Relaxed structures from a DFT study of SiF(CH3)2 adsorbed on Ir(111)

They can include metastable forms and reference structures, such as a clean host or a free molecule. Learned potentials proposed many of the starting structures, and made any amorphous part.

A slab (C2FH6Ir96Si), relaxed in rev-vdW-DF2 with the first 64 atoms held:
106
Lattice="10.9144 0 0 -5.4572 9.4522 0 0 0 27.5" pbc="T T F"
Ir 1.364 0.788 6
Ir 4.093 0.788 6
Ir 6.822 0.788 6
Ir 9.55 0.788 6
Ir 0 3.151 6
Ir 2.729 3.151 6
Ir 5.457 3.151 6
Ir 8.186 3.151 6
Ir -1.364 5.514 6
Ir 1.364 5.514 6
Ir 4.093 5.514 6
Ir 6.822 5.514 6
Ir -2.729 7.877 6
Ir 0 7.877 6
Ir 2.729 7.877 6
Ir 5.457 7.877 6
Ir 0 0 8.228
Ir 2.729 0 8.228
Ir 5.457 0 8.228
Ir 8.186 0 8.228
Ir -1.364 2.363 8.228
Ir 1.364 2.363 8.228
Ir 4.093 2.363 8.228
Ir 6.822 2.363 8.228
Ir -2.729 4.726 8.228
Ir 0 4.726 8.228
Ir 2.729 4.726 8.228
Ir 5.457 4.726 8.228
Ir -4.093 7.089 8.228
Ir -1.364 7.089 8.228
Ir 1.364 7.089 8.228
Ir 4.093 7.089 8.228
Ir 0 1.575 10.456
Ir 2.729 1.575 10.456
Ir 5.457 1.575 10.456
Ir 8.186 1.575 10.456
Ir -1.364 3.938 10.456
Ir 1.364 3.938 10.456
Ir 4.093 3.938 10.456
Ir 6.822 3.938 10.456
Ir -2.729 6.301 10.456
Ir 0 6.301 10.456
Ir 2.729 6.301 10.456
Ir 5.457 6.301 10.456
Ir -4.093 8.665 10.456
Ir -1.364 8.665 10.456
Ir 1.364 8.665 10.456
Ir 4.093 8.665 10.456
Ir 1.364 0.788 12.684
Ir 4.093 0.788 12.684
Ir 6.822 0.788 12.684
Ir 9.55 0.788 12.684
Ir 0 3.151 12.684
Ir 2.729 3.151 12.684
Ir 5.457 3.151 12.684
Ir 8.186 3.151 12.684
Ir -1.364 5.514 12.684
Ir 1.364 5.514 12.684
Ir 4.093 5.514 12.684
Ir 6.822 5.514 12.684
Ir -2.729 7.877 12.684
Ir 0 7.877 12.684
Ir 2.729 7.877 12.684
Ir 5.457 7.877 12.684
Ir 2.739 -0.001 14.9
Ir 5.463 0.008 14.907
Ir 8.185 0 14.899
Ir 1.374 2.36 14.906
Ir 4.104 2.356 14.905
Ir 6.818 2.354 14.906
Ir 9.549 2.359 14.905
Ir 0.004 4.723 14.898
Ir 2.736 4.719 14.907
Ir 5.462 4.717 14.899
Ir 8.186 4.717 14.905
Ir -4.088 7.086 14.9
Ir -1.356 7.093 14.906
Ir 1.367 7.092 14.907
Ir 4.097 7.086 14.901
Ir -5.453 9.45 14.901
Ir 0.014 1.567 17.084
Ir 2.732 1.566 17.08
Ir 8.21 1.566 17.08
Ir -1.351 3.932 17.082
Ir 1.373 3.933 17.084
Ir 4.104 3.94 17.081
Ir 6.835 3.94 17.081
Ir -2.716 6.293 17.086
Ir 0.013 6.292 17.082
Ir 2.742 6.293 17.084
Ir 5.471 6.296 17.082
Ir -1.359 8.65 17.081
Ir 1.384 8.648 17.082
Ir -4.083 8.655 17.082
Ir 4.106 8.656 17.083
Ir 5.47 1.568 17.204
Si 5.477 1.455 19.601
H 7.944 1.634 19.997
H 3.036 1.8 20.025
F -0.039 9.336 20.057
H 7.142 3.214 20.189
H 3.937 3.329 20.174
C 7.041 2.134 20.384
C 3.973 2.249 20.39
H 6.999 1.975 21.474
H 4.02 2.111 21.484

A slab (C2FH6Ir96Si), relaxed in rev-vdW-DF2 with the first 64 atoms held:
106
Lattice="10.9144 0 0 -5.4572 9.4522 0 0 0 27.5" pbc="T T F"
Ir 1.364 0.788 6
Ir 4.093 0.788 6
Ir 6.822 0.788 6
Ir 9.55 0.788 6
Ir 0 3.151 6
Ir 2.729 3.151 6
Ir 5.457 3.151 6
Ir 8.186 3.151 6
Ir -1.364 5.514 6
Ir 1.364 5.514 6
Ir 4.093 5.514 6
Ir 6.822 5.514 6
Ir -2.729 7.877 6
Ir 0 7.877 6
Ir 2.729 7.877 6
Ir 5.457 7.877 6
Ir 0 0 8.228
Ir 2.729 0 8.228
Ir 5.457 0 8.228
Ir 8.186 0 8.228
Ir -1.364 2.363 8.228
Ir 1.364 2.363 8.228
Ir 4.093 2.363 8.228
Ir 6.822 2.363 8.228
Ir -2.729 4.726 8.228
Ir 0 4.726 8.228
Ir 2.729 4.726 8.228
Ir 5.457 4.726 8.228
Ir -4.093 7.089 8.228
Ir -1.364 7.089 8.228
Ir 1.364 7.089 8.228
Ir 4.093 7.089 8.228
Ir 0 1.575 10.456
Ir 2.729 1.575 10.456
Ir 5.457 1.575 10.456
Ir 8.186 1.575 10.456
Ir -1.364 3.938 10.456
Ir 1.364 3.938 10.456
Ir 4.093 3.938 10.456
Ir 6.822 3.938 10.456
Ir -2.729 6.301 10.456
Ir 0 6.301 10.456
Ir 2.729 6.301 10.456
Ir 5.457 6.301 10.456
Ir -4.093 8.665 10.456
Ir -1.364 8.665 10.456
Ir 1.364 8.665 10.456
Ir 4.093 8.665 10.456
Ir 1.364 0.788 12.684
Ir 4.093 0.788 12.684
Ir 6.822 0.788 12.684
Ir 9.55 0.788 12.684
Ir 0 3.151 12.684
Ir 2.729 3.151 12.684
Ir 5.457 3.151 12.684
Ir 8.186 3.151 12.684
Ir -1.364 5.514 12.684
Ir 1.364 5.514 12.684
Ir 4.093 5.514 12.684
Ir 6.822 5.514 12.684
Ir -2.729 7.877 12.684
Ir 0 7.877 12.684
Ir 2.729 7.877 12.684
Ir 5.457 7.877 12.684
Ir 0.003 0.004 14.905
Ir 8.194 0.004 14.904
Ir -1.359 2.37 14.903
Ir 1.364 2.363 14.897
Ir 4.098 2.362 14.901
Ir 6.831 2.363 14.899
Ir -2.716 4.719 14.907
Ir -0.005 4.717 14.907
Ir 2.727 4.722 14.906
Ir 5.467 4.724 14.907
Ir -4.085 7.082 14.909
Ir -1.359 7.081 14.899
Ir 1.364 7.08 14.907
Ir 4.097 7.088 14.9
Ir -2.725 9.449 14.9
Ir 0.006 9.449 14.899
Ir 0.016 1.562 17.081
Ir 2.742 1.568 17.082
Ir 5.468 1.567 17.081
Ir 8.194 1.564 17.08
Ir 1.388 3.931 17.081
Ir 4.106 3.931 17.084
Ir 6.825 3.931 17.08
Ir -2.721 6.304 17.082
Ir 0.016 6.305 17.081
Ir 2.743 6.296 17.084
Ir 5.465 6.298 17.085
Ir -4.079 8.659 17.084
Ir -1.351 8.661 17.08
Ir 1.378 8.659 17.085
Ir 4.106 8.657 17.084
Ir -1.352 3.934 17.208
Si -1.327 4.034 19.605
H 1.126 3.728 20.006
H 7.13 3.808 20.024
F -1.296 5.604 20.064
H 0.248 2.188 20.176
H 7.96 2.24 20.191
C 0.199 3.268 20.384
C 8.044 3.319 20.396
H 0.16 3.415 21.476
H 8.095 3.466 21.488

A slab (C2FH6Ir96Si), relaxed in rev-vdW-DF2 with the first 64 atoms held:
106
Lattice="10.9144 0 0 -5.4572 9.4522 0 0 0 27.5" pbc="T T F"
Ir 1.364 0.788 6
Ir 4.093 0.788 6
Ir 6.822 0.788 6
Ir 9.55 0.788 6
Ir 0 3.151 6
Ir 2.729 3.151 6
Ir 5.457 3.151 6
Ir 8.186 3.151 6
Ir -1.364 5.514 6
Ir 1.364 5.514 6
Ir 4.093 5.514 6
Ir 6.822 5.514 6
Ir -2.729 7.877 6
Ir 0 7.877 6
Ir 2.729 7.877 6
Ir 5.457 7.877 6
Ir 0 0 8.228
Ir 2.729 0 8.228
Ir 5.457 0 8.228
Ir 8.186 0 8.228
Ir -1.364 2.363 8.228
Ir 1.364 2.363 8.228
Ir 4.093 2.363 8.228
Ir 6.822 2.363 8.228
Ir -2.729 4.726 8.228
Ir 0 4.726 8.228
Ir 2.729 4.726 8.228
Ir 5.457 4.726 8.228
Ir -4.093 7.089 8.228
Ir -1.364 7.089 8.228
Ir 1.364 7.089 8.228
Ir 4.093 7.089 8.228
Ir 0 1.575 10.456
Ir 2.729 1.575 10.456
Ir 5.457 1.575 10.456
Ir 8.186 1.575 10.456
Ir -1.364 3.938 10.456
Ir 1.364 3.938 10.456
Ir 4.093 3.938 10.456
Ir 6.822 3.938 10.456
Ir -2.729 6.301 10.456
Ir 0 6.301 10.456
Ir 2.729 6.301 10.456
Ir 5.457 6.301 10.456
Ir -4.093 8.665 10.456
Ir -1.364 8.665 10.456
Ir 1.364 8.665 10.456
Ir 4.093 8.665 10.456
Ir 1.364 0.788 12.684
Ir 4.093 0.788 12.684
Ir 6.822 0.788 12.684
Ir 9.55 0.788 12.684
Ir 0 3.151 12.684
Ir 2.729 3.151 12.684
Ir 5.457 3.151 12.684
Ir 8.186 3.151 12.684
Ir -1.364 5.514 12.684
Ir 1.364 5.514 12.684
Ir 4.093 5.514 12.684
Ir 6.822 5.514 12.684
Ir -2.729 7.877 12.684
Ir 0 7.877 12.684
Ir 2.729 7.877 12.684
Ir 5.457 7.877 12.684
Ir 2.737 0.004 14.905
Ir 5.46 0.004 14.905
Ir -1.359 2.361 14.901
Ir 1.374 2.363 14.899
Ir 4.099 2.37 14.906
Ir 6.821 2.364 14.9
Ir 0.01 4.723 14.908
Ir 2.74 4.72 14.905
Ir 5.453 4.717 14.908
Ir 8.184 4.722 14.907
Ir -1.36 7.087 14.898
Ir 1.372 7.082 14.907
Ir 4.099 7.081 14.9
Ir 6.822 7.08 14.906
Ir -5.452 9.449 14.9
Ir 2.733 9.449 14.901
Ir 0.011 1.566 17.082
Ir 2.733 1.563 17.081
Ir 5.477 1.559 17.08
Ir 8.199 1.568 17.083
Ir -1.35 3.931 17.084
Ir 1.369 3.928 17.082
Ir 6.846 3.93 17.083
Ir -2.714 6.295 17.082
Ir 0.009 6.296 17.084
Ir 2.739 6.304 17.08
Ir 5.472 6.305 17.081
Ir -4.08 8.658 17.086
Ir -1.352 8.656 17.082
Ir 1.378 8.657 17.084
Ir 4.107 8.661 17.082
Ir 4.106 3.931 17.204
Si 4.215 3.965 19.601
H 5.136 1.673 20.009
H 2.831 6.009 20.013
F 5.607 4.695 20.057
H 3.362 1.691 20.164
H 1.861 4.526 20.195
C 4.28 2.259 20.38
C 2.847 4.975 20.393
H 4.381 2.363 21.474
H 3.006 5.01 21.484

A slab (C2FH6Ir96Si), relaxed in rev-vdW-DF2 with the first 64 atoms held:
106
Lattice="10.9144 0 0 -5.4572 9.4522 0 0 0 27.5" pbc="T T F"
Ir 1.364 0.788 6
Ir 4.093 0.788 6
Ir 6.822 0.788 6
Ir 9.55 0.788 6
Ir 0 3.151 6
Ir 2.729 3.151 6
Ir 5.457 3.151 6
Ir 8.186 3.151 6
Ir -1.364 5.514 6
Ir 1.364 5.514 6
Ir 4.093 5.514 6
Ir 6.822 5.514 6
Ir -2.729 7.877 6
Ir 0 7.877 6
Ir 2.729 7.877 6
Ir 5.457 7.877 6
Ir 0 0 8.228
Ir 2.729 0 8.228
Ir 5.457 0 8.228
Ir 8.186 0 8.228
Ir -1.364 2.363 8.228
Ir 1.364 2.363 8.228
Ir 4.093 2.363 8.228
Ir 6.822 2.363 8.228
Ir -2.729 4.726 8.228
Ir 0 4.726 8.228
Ir 2.729 4.726 8.228
Ir 5.457 4.726 8.228
Ir -4.093 7.089 8.228
Ir -1.364 7.089 8.228
Ir 1.364 7.089 8.228
Ir 4.093 7.089 8.228
Ir 0 1.575 10.456
Ir 2.729 1.575 10.456
Ir 5.457 1.575 10.456
Ir 8.186 1.575 10.456
Ir -1.364 3.938 10.456
Ir 1.364 3.938 10.456
Ir 4.093 3.938 10.456
Ir 6.822 3.938 10.456
Ir -2.729 6.301 10.456
Ir 0 6.301 10.456
Ir 2.729 6.301 10.456
Ir 5.457 6.301 10.456
Ir -4.093 8.665 10.456
Ir -1.364 8.665 10.456
Ir 1.364 8.665 10.456
Ir 4.093 8.665 10.456
Ir 1.364 0.788 12.684
Ir 4.093 0.788 12.684
Ir 6.822 0.788 12.684
Ir 9.55 0.788 12.684
Ir 0 3.151 12.684
Ir 2.729 3.151 12.684
Ir 5.457 3.151 12.684
Ir 8.186 3.151 12.684
Ir -1.364 5.514 12.684
Ir 1.364 5.514 12.684
Ir 4.093 5.514 12.684
Ir 6.822 5.514 12.684
Ir -2.729 7.877 12.684
Ir 0 7.877 12.684
Ir 2.729 7.877 12.684
Ir 5.457 7.877 12.684
Ir -1.359 2.36 14.9
Ir 1.373 2.367 14.905
Ir 4.096 2.366 14.905
Ir 6.826 2.36 14.901
Ir -2.724 4.724 14.901
Ir 0.01 4.726 14.899
Ir 2.734 4.734 14.906
Ir 5.457 4.727 14.9
Ir -1.354 7.086 14.908
Ir 1.376 7.083 14.905
Ir 4.089 7.08 14.908
Ir 6.82 7.085 14.907
Ir 0.007 9.445 14.907
Ir 2.734 9.444 14.9
Ir 5.458 9.443 14.906
Ir -2.724 9.45 14.898
Ir 0.013 1.569 17.086
Ir 2.741 1.567 17.082
Ir 5.471 1.568 17.084
Ir 8.2 1.571 17.082
Ir -1.353 3.929 17.082
Ir 1.369 3.926 17.081
Ir 4.113 3.922 17.08
Ir 6.835 3.931 17.083
Ir -2.714 6.294 17.084
Ir 0.005 6.291 17.082
Ir 5.481 6.293 17.083
Ir -4.078 8.658 17.082
Ir -1.355 8.659 17.084
Ir 1.374 8.667 17.08
Ir 4.108 8.668 17.081
Ir 2.741 6.294 17.204
Si 2.852 6.327 19.601
H 3.787 4.041 20.008
H 1.457 8.364 20.016
F 4.24 7.066 20.057
H 2.013 4.049 20.168
H 0.495 6.875 20.194
C 2.928 4.623 20.38
C 1.478 7.329 20.394
H 3.031 4.728 21.474
H 1.636 7.363 21.485
